Relaxed crystal structures

AcOsSi3 (I4mm), relaxed in r2SCAN:
{"group": "I4mm", "cell": {"a": 4.371, "c": 10.062}, "sites": [["Ac", "2a", 0, 0, 0], ["Os", "2a", 0, 0, 0.3454], ["Si", "2a", 0, 0, 0.5831], ["Si", "4b", 0, 0.5, 0.242]]}

ThOs2Si2 (I4/mmm), relaxed in r2SCAN:
{"group": "I4/mmm", "cell": {"a": 4.224, "c": 9.761}, "sites": [["Th", "2a", 0, 0, 0], ["Os", "4d", 0, 0.5, 0.25], ["Si", "4e", 0, 0, 0.3678]]}

Os4AlSi3 (Im-3m), relaxed in r2SCAN:
{"group": "Im-3m", "cell": {"a": 5.889}, "sites": [["Al", "2a", 0, 0, 0], ["Si", "6b", 0, 0.5, 0.5], ["Os", "8c", 0.25, 0.25, 0.25]]}

Os3RhSi4 (Im-3m), relaxed in r2SCAN:
{"group": "Im-3m", "cell": {"a": 5.884}, "sites": [["Rh", "2a", 0, 0, 0], ["Os", "6b", 0, 0.5, 0.5], ["Si", "8c", 0.25, 0.25, 0.25]]}
